Relaxed crystal structures

Cs2Sb3Te6 (C2/m), relaxed in r2SCAN+rVV10:
{"group": "C2/m", "cell": {"a": 7.416, "b": 12.858, "c": 9.633, "beta": 104.98}, "sites": [["Cs", "4g", 0, 0.1661, 0], ["Sb", "2c", 0, 0, 0.5], ["Sb", "4h", 0, 0.3313, 0.5], ["Te", "4i", 0.273, 0, 0.3096], ["Te", "8j", 0.2324, 0.165, 0.6914]]}

LiSb4Te7 (P-3m1), relaxed in r2SCAN+rVV10:
{"group": "P-3m1", "cell": {"a": 4.221, "c": 24.151}, "sites": [["Li", "1a", 0, 0, 0], ["Sb", "2d", "1/3", "2/3", 0.1484], ["Sb", "2d", "1/3", "2/3", 0.4166], ["Te", "1b", 0, 0, 0.5], ["Te", "2c", 0, 0, 0.2209], ["Te", "2d", "1/3", "2/3", 0.6548], ["Te", "2d", "1/3", "2/3", 0.9305]]}

LiSb4Te7 (P3m1), relaxed in r2SCAN+rVV10:
{"group": "P3m1", "cell": {"a": 4.249, "c": 23.571}, "sites": [["Sb", "1a", 0, 0, 0], ["Te", "1c", "2/3", "1/3", 0.0752], ["Li", "1b", "1/3", "2/3", 0.1647], ["Te", "1a", 0, 0, 0.217], ["Te", "1c", "2/3", "1/3", 0.317], ["Sb", "1b", "1/3", "2/3", 0.3893], ["Te", "1a", 0, 0, 0.4812], ["Sb", "1c", "2/3", "1/3", 0.5622], ["Te", "1b", "1/3", "2/3", 0.6372], ["Te", "1a", 0, 0, 0.7583], ["Sb", "1c", "2/3", "1/3", 0.8307], ["Te", "1b", "1/3", "2/3", 0.9178]]}

LiSb4Te7 (Cm), no spin, relaxed in r2SCAN+rVV10:
{"group": "Cm", "cell": {"a": 7.357, "b": 4.313, "c": 23.341, "beta": 91.56}, "sites": [["Sb", "2a", 0, 0, 0], ["Te", "2a", 0.3453, 0, 0.0753], ["Li", "2a", 0.6538, 0, 0.167], ["Te", "2a", 0.007, 0, 0.2149], ["Te", "2a", 0.2782, 0, 0.3141], ["Sb", "2a", 0.6315, 0, 0.3879], ["Te", "2a", -0.0414, 0, 0.4787], ["Sb", "2a", 0.3021, 0, 0.5611], ["Te", "2a", 0.641, 0, 0.636], ["Te", "2a", -0.0227, 0, 0.7577], ["Sb", "2a", 0.317, 0, 0.8303], ["Te", "2a", 0.6619, 0, 0.9175]]}
